Relaxed structures from a DFT study of AlMe2Cl adsorbed on bare Cu(111)

They can include metastable forms and reference structures, such as a clean host or a free molecule. Learned potentials proposed many of the starting structures, and made any amorphous part.

A slab (AlC2ClCu64H6), relaxed in r2SCAN+rVV10 with the first 32 atoms held:
74
Lattice="10.07 0 0 -5.035 8.7209 0 0 0 27" pbc="T T F"
Cu 0 1.454 5
Cu 2.518 1.454 5
Cu 5.035 1.454 5
Cu 7.553 1.454 5
Cu -1.259 3.634 5
Cu 1.259 3.634 5
Cu 3.776 3.634 5
Cu 6.294 3.634 5
Cu -2.518 5.814 5
Cu 0 5.814 5
Cu 2.518 5.814 5
Cu 5.035 5.814 5
Cu -3.776 7.994 5
Cu -1.259 7.994 5
Cu 1.259 7.994 5
Cu 3.776 7.994 5
Cu 1.259 0.727 7.056
Cu 3.776 0.727 7.056
Cu 6.294 0.727 7.056
Cu 8.811 0.727 7.056
Cu 0 2.907 7.056
Cu 2.518 2.907 7.056
Cu 5.035 2.907 7.056
Cu 7.553 2.907 7.056
Cu -1.259 5.087 7.056
Cu 1.259 5.087 7.056
Cu 3.776 5.087 7.056
Cu 6.294 5.087 7.056
Cu -2.518 7.267 7.056
Cu 0 7.267 7.056
Cu 2.518 7.267 7.056
Cu 5.035 7.267 7.056
Cu 2.486 0.019 9.098
Cu 4.997 0.041 9.117
Cu 7.511 0.018 9.098
Cu 10.032 0.024 9.092
Cu 1.222 2.203 9.091
Cu 3.751 2.196 9.117
Cu 6.248 2.199 9.114
Cu 8.774 2.203 9.09
Cu -0.037 4.387 9.093
Cu 2.479 4.378 9.091
Cu 4.999 4.378 9.1
Cu 7.516 4.378 9.091
Cu -1.296 6.561 9.09
Cu 1.22 6.562 9.089
Cu 3.739 6.561 9.095
Cu 6.26 6.563 9.097
Cu -0.048 1.481 11.127
Cu 2.444 1.48 11.11
Cu 7.534 1.479 11.109
Cu -1.303 3.664 11.123
Cu 1.205 3.664 11.122
Cu 3.717 3.68 11.113
Cu 6.259 3.68 11.116
Cu -2.567 5.837 11.119
Cu -0.048 5.836 11.131
Cu 2.47 5.838 11.117
Cu 4.987 5.847 11.128
Cu -3.831 8.019 11.116
Cu -1.305 8.008 11.136
Cu 1.204 8.007 11.137
Cu 3.734 8.018 11.117
Cu 4.988 1.482 11.223
Al -0.067 8.465 13.407
Cl 5.072 2.015 13.554
H 2.522 8.195 13.801
H -2.66 8.497 13.814
H -2.023 6.862 14.037
H 1.677 6.665 14.065
C 1.599 7.75 14.178
C -1.801 7.923 14.172
H 1.548 7.969 15.254
H -1.714 8.108 15.252

A slab (AlC2ClCu64H6), relaxed in r2SCAN+rVV10 with the first 32 atoms held:
74
Lattice="10.07 0 0 -5.035 8.7209 0 0 0 27" pbc="T T F"
Cu 0 1.454 5
Cu 2.518 1.454 5
Cu 5.035 1.454 5
Cu 7.553 1.454 5
Cu -1.259 3.634 5
Cu 1.259 3.634 5
Cu 3.776 3.634 5
Cu 6.294 3.634 5
Cu -2.518 5.814 5
Cu 0 5.814 5
Cu 2.518 5.814 5
Cu 5.035 5.814 5
Cu -3.776 7.994 5
Cu -1.259 7.994 5
Cu 1.259 7.994 5
Cu 3.776 7.994 5
Cu 1.259 0.727 7.056
Cu 3.776 0.727 7.056
Cu 6.294 0.727 7.056
Cu 8.811 0.727 7.056
Cu 0 2.907 7.056
Cu 2.518 2.907 7.056
Cu 5.035 2.907 7.056
Cu 7.553 2.907 7.056
Cu -1.259 5.087 7.056
Cu 1.259 5.087 7.056
Cu 3.776 5.087 7.056
Cu 6.294 5.087 7.056
Cu -2.518 7.267 7.056
Cu 0 7.267 7.056
Cu 2.518 7.267 7.056
Cu 5.035 7.267 7.056
Cu 2.492 0.016 9.117
Cu 4.989 0.017 9.115
Cu 7.516 0.022 9.09
Cu 10.034 0.022 9.091
Cu 1.22 2.198 9.091
Cu 3.741 2.198 9.1
Cu 6.258 2.198 9.09
Cu 8.774 2.207 9.093
Cu -0.038 4.381 9.088
Cu 2.481 4.381 9.095
Cu 5.001 4.382 9.097
Cu 7.515 4.38 9.09
Cu -1.298 6.581 9.118
Cu 1.218 6.559 9.097
Cu 3.739 6.565 9.092
Cu 6.263 6.559 9.1
Cu -0.054 1.484 11.121
Cu 2.459 1.501 11.114
Cu 5 1.498 11.116
Cu 7.508 1.483 11.122
Cu -1.305 3.656 11.131
Cu 1.212 3.658 11.117
Cu 3.729 3.667 11.128
Cu 6.244 3.655 11.118
Cu -2.562 5.825 11.139
Cu -0.052 5.828 11.134
Cu 2.476 5.838 11.117
Cu 4.982 5.838 11.116
Cu -3.851 8.02 11.11
Cu 1.238 8.02 11.109
Cu 3.728 8.022 11.127
Cu -1.308 8.022 11.226
Al -1.291 6.271 13.407
Cl -1.329 8.543 13.558
H 6.181 6.088 13.796
H 1.304 6.202 13.808
H 6.967 4.525 14.055
H 0.591 4.602 14.054
C -2.982 5.606 14.17
C 0.421 5.675 14.178
H -2.922 5.82 15.246
H 0.349 5.878 15.255

A slab (AlC2ClCu64H6), relaxed in r2SCAN+rVV10 with the first 32 atoms held:
74
Lattice="10.07 0 0 -5.035 8.7209 0 0 0 27" pbc="T T F"
Cu 0 1.454 5
Cu 2.518 1.454 5
Cu 5.035 1.454 5
Cu 7.553 1.454 5
Cu -1.259 3.634 5
Cu 1.259 3.634 5
Cu 3.776 3.634 5
Cu 6.294 3.634 5
Cu -2.518 5.814 5
Cu 0 5.814 5
Cu 2.518 5.814 5
Cu 5.035 5.814 5
Cu -3.776 7.994 5
Cu -1.259 7.994 5
Cu 1.259 7.994 5
Cu 3.776 7.994 5
Cu 1.259 0.727 7.056
Cu 3.776 0.727 7.056
Cu 6.294 0.727 7.056
Cu 8.811 0.727 7.056
Cu 0 2.907 7.056
Cu 2.518 2.907 7.056
Cu 5.035 2.907 7.056
Cu 7.553 2.907 7.056
Cu -1.259 5.087 7.056
Cu 1.259 5.087 7.056
Cu 3.776 5.087 7.056
Cu 6.294 5.087 7.056
Cu -2.518 7.267 7.056
Cu 0 7.267 7.056
Cu 2.518 7.267 7.056
Cu 5.035 7.267 7.056
Cu 2.478 0.02 9.087
Cu 4.999 0.034 9.116
Cu 7.515 0.022 9.095
Cu 10.035 0.02 9.097
Cu 1.228 2.198 9.095
Cu 3.751 2.195 9.119
Cu 6.245 2.196 9.118
Cu 8.773 2.202 9.092
Cu -0.039 4.381 9.088
Cu 2.479 4.38 9.09
Cu 5 4.38 9.095
Cu 7.516 4.379 9.091
Cu -1.297 6.564 9.097
Cu 1.219 6.56 9.09
Cu 3.739 6.56 9.094
Cu 6.258 6.563 9.098
Cu -0.053 1.48 11.119
Cu 2.458 1.467 11.143
Cu 7.527 1.475 11.114
Cu -1.304 3.663 11.12
Cu 1.207 3.664 11.111
Cu 3.717 3.685 11.107
Cu 6.251 3.684 11.115
Cu -2.57 5.836 11.122
Cu -0.047 5.835 11.115
Cu 2.47 5.841 11.127
Cu 4.987 5.848 11.131
Cu -3.828 8.02 11.131
Cu -1.324 8.018 11.131
Cu 1.224 7.999 11.107
Cu 3.736 8.015 11.125
Cu 4.992 1.48 11.228
Al 3.481 0.58 13.409
Cl 5.432 1.743 13.561
H 2.042 2.754 13.781
H -0.335 7.012 13.815
H 1.07 1.301 14.051
H -2.078 6.839 14.056
C 2.069 1.73 14.163
C -1.231 7.519 14.182
H 2.286 1.793 15.238
H -1.093 7.681 15.259

A slab (AlC2ClCu64H6), relaxed in r2SCAN+rVV10 with the first 32 atoms held:
74
Lattice="10.07 0 0 -5.035 8.7209 0 0 0 27" pbc="T T F"
Cu 0 1.454 5
Cu 2.518 1.454 5
Cu 5.035 1.454 5
Cu 7.553 1.454 5
Cu -1.259 3.634 5
Cu 1.259 3.634 5
Cu 3.776 3.634 5
Cu 6.294 3.634 5
Cu -2.518 5.814 5
Cu 0 5.814 5
Cu 2.518 5.814 5
Cu 5.035 5.814 5
Cu -3.776 7.994 5
Cu -1.259 7.994 5
Cu 1.259 7.994 5
Cu 3.776 7.994 5
Cu 1.259 0.727 7.056
Cu 3.776 0.727 7.056
Cu 6.294 0.727 7.056
Cu 8.811 0.727 7.056
Cu 0 2.907 7.056
Cu 2.518 2.907 7.056
Cu 5.035 2.907 7.056
Cu 7.553 2.907 7.056
Cu -1.259 5.087 7.056
Cu 1.259 5.087 7.056
Cu 3.776 5.087 7.056
Cu 6.294 5.087 7.056
Cu -2.518 7.267 7.056
Cu 0 7.267 7.056
Cu 2.518 7.267 7.056
Cu 5.035 7.267 7.056
Cu 2.479 0.023 9.092
Cu 5 0.02 9.097
Cu 7.515 0.02 9.097
Cu 10.036 0.023 9.091
Cu 1.221 2.215 9.118
Cu 3.739 2.202 9.096
Cu 6.259 2.203 9.094
Cu 8.777 2.201 9.095
Cu -0.026 4.375 9.119
Cu 2.47 4.375 9.117
Cu 4.998 4.385 9.091
Cu 7.517 4.384 9.09
Cu -1.289 6.559 9.095
Cu 1.221 6.565 9.087
Cu 3.736 6.562 9.097
Cu 6.256 6.564 9.088
Cu -0.065 1.466 11.114
Cu 2.486 1.465 11.114
Cu 4.996 1.479 11.125
Cu 7.499 1.478 11.131
Cu -1.333 3.659 11.107
Cu 3.754 3.662 11.108
Cu 6.247 3.662 11.127
Cu -2.57 5.844 11.111
Cu 4.993 5.845 11.115
Cu -0.042 5.859 11.142
Cu 2.464 5.859 11.13
Cu -3.824 8.019 11.12
Cu -1.308 8.028 11.119
Cu 1.211 8.026 11.13
Cu 3.732 8.029 11.122
Cu 1.214 3.659 11.23
Al 1.237 5.43 13.411
Cl 1.206 3.16 13.566
H 3.828 5.534 13.821
H -1.367 5.583 13.774
H -0.6 7.155 14.039
H 3.095 7.127 14.051
C -0.469 6.076 14.156
C 2.938 6.053 14.184
H -0.418 5.862 15.233
H 2.865 5.859 15.263

The free adsorbate (AlC2ClH6), relaxed in r2SCAN+rVV10:
10
AlC2ClH6
Al -0.482 -0.27 -0.216
C -0.616 1.635 0.111
H -1.14 1.823 1.054
H -1.195 2.137 -0.667
H 0.359 2.123 0.183
C 1.09 -1.371 0.052
H 2.012 -0.789 0.09
H 1.192 -2.127 -0.73
H 1.014 -1.915 0.999
Cl -2.234 -1.245 -0.876

A slab (AlC2ClCu64H6), relaxed in rev-vdW-DF2 with the first 32 atoms held:
74
Lattice="10.204 0 0 -5.102 8.8369 0 0 0 27.3591" pbc="T T F"
Cu 0 1.473 5.066
Cu 2.551 1.473 5.066
Cu 5.102 1.473 5.066
Cu 7.653 1.473 5.066
Cu -1.276 3.682 5.066
Cu 1.276 3.682 5.066
Cu 3.826 3.682 5.066
Cu 6.378 3.682 5.066
Cu -2.551 5.891 5.066
Cu 0 5.891 5.066
Cu 2.551 5.891 5.066
Cu 5.102 5.891 5.066
Cu -3.826 8.1 5.066
Cu -1.276 8.1 5.066
Cu 1.276 8.1 5.066
Cu 3.826 8.1 5.066
Cu 1.276 0.737 7.15
Cu 3.826 0.737 7.15
Cu 6.378 0.737 7.15
Cu 8.928 0.737 7.15
Cu 0 2.946 7.15
Cu 2.551 2.946 7.15
Cu 5.102 2.946 7.15
Cu 7.653 2.946 7.15
Cu -1.276 5.155 7.15
Cu 1.276 5.155 7.15
Cu 3.826 5.155 7.15
Cu 6.378 5.155 7.15
Cu -2.551 7.364 7.15
Cu 0 7.364 7.15
Cu 2.552 7.364 7.15
Cu 5.102 7.364 7.15
Cu 2.523 0.015 9.218
Cu 5.068 0.02 9.207
Cu 7.614 0.017 9.213
Cu 10.168 0.019 9.209
Cu 1.238 2.227 9.21
Cu 3.793 2.226 9.215
Cu 6.347 2.229 9.207
Cu 8.893 2.228 9.208
Cu -0.034 4.444 9.216
Cu 2.517 4.438 9.213
Cu 5.071 4.438 9.216
Cu 7.617 4.449 9.235
Cu -1.328 6.638 9.236
Cu 1.24 6.648 9.206
Cu 6.354 6.639 9.236
Cu 3.794 6.651 9.209
Cu -0.043 1.497 11.277
Cu 2.508 1.502 11.263
Cu 5.062 1.501 11.265
Cu 7.609 1.493 11.272
Cu -1.304 3.684 11.256
Cu 1.237 3.704 11.264
Cu 3.778 3.703 11.276
Cu 6.325 3.686 11.259
Cu -0.035 5.93 11.284
Cu 2.51 5.917 11.264
Cu 5.036 5.914 11.257
Cu -3.881 8.148 11.257
Cu -1.301 8.126 11.286
Cu 1.238 8.126 11.28
Cu 3.778 8.128 11.271
Cu -2.596 5.916 11.377
Al -1.005 6.822 13.61
Cl -2.991 5.7 13.747
H 2.916 0.314 14.003
H 0.371 4.607 14.003
H 4.676 0.446 14.254
H 1.397 6.043 14.256
C 0.38 5.64 14.382
C -1.297 8.622 14.378
H 0.163 5.598 15.466
H -1.444 8.457 15.463

A slab (AlC2ClCu64H6), relaxed in vdW-DF2 with the first 32 atoms held:
74
Lattice="10.6168 0 0 -5.3084 9.1944 0 0 0 28.4661" pbc="T T F"
Cu 0 1.533 5.271
Cu 2.655 1.533 5.271
Cu 5.308 1.533 5.271
Cu 7.963 1.533 5.271
Cu -1.327 3.831 5.271
Cu 1.327 3.831 5.271
Cu 3.981 3.831 5.271
Cu 6.636 3.831 5.271
Cu -2.655 6.13 5.271
Cu 0 6.13 5.271
Cu 2.655 6.13 5.271
Cu 5.308 6.13 5.271
Cu -3.981 8.428 5.271
Cu -1.327 8.428 5.271
Cu 1.327 8.428 5.271
Cu 3.981 8.428 5.271
Cu 1.327 0.766 7.439
Cu 3.981 0.766 7.439
Cu 6.636 0.766 7.439
Cu 9.289 0.766 7.439
Cu 0 3.065 7.439
Cu 2.655 3.065 7.439
Cu 5.308 3.065 7.439
Cu 7.963 3.065 7.439
Cu -1.327 5.363 7.439
Cu 1.327 5.363 7.439
Cu 3.981 5.363 7.439
Cu 6.636 5.363 7.439
Cu -2.655 7.662 7.439
Cu 0 7.662 7.439
Cu 2.655 7.662 7.439
Cu 5.308 7.662 7.439
Cu 2.636 0.009 9.59
Cu 5.284 0.014 9.577
Cu 7.935 0.013 9.584
Cu 10.59 0.014 9.579
Cu 1.299 2.312 9.582
Cu 3.955 2.312 9.585
Cu 6.615 2.31 9.576
Cu 9.265 2.312 9.577
Cu -0.025 4.621 9.59
Cu 2.628 4.611 9.585
Cu 5.284 4.61 9.583
Cu 7.935 4.625 9.611
Cu -1.368 6.899 9.606
Cu 1.299 6.909 9.576
Cu 3.956 6.915 9.577
Cu 6.622 6.902 9.613
Cu -0.026 1.548 11.742
Cu 2.63 1.547 11.73
Cu 7.936 1.545 11.738
Cu 5.284 1.55 11.726
Cu -1.339 3.823 11.714
Cu 1.301 3.845 11.726
Cu 3.947 3.843 11.741
Cu 6.596 3.825 11.719
Cu 2.627 6.146 11.727
Cu 5.256 6.14 11.714
Cu -1.331 8.436 11.743
Cu 1.313 8.445 11.737
Cu 3.952 8.446 11.736
Cu -4.02 8.467 11.717
Cu -2.687 6.141 11.836
Cu -0.024 6.175 11.765
Cl -2.847 6.078 14.502
Al -0.791 6.979 14.484
H 3.681 0.26 14.685
H 0.456 4.683 14.677
H 5.436 0.174 14.905
H 1.592 6.027 14.887
C 0.574 5.685 15.095
C -0.816 8.854 15.103
H 0.466 5.604 16.185
H -0.957 8.827 16.192
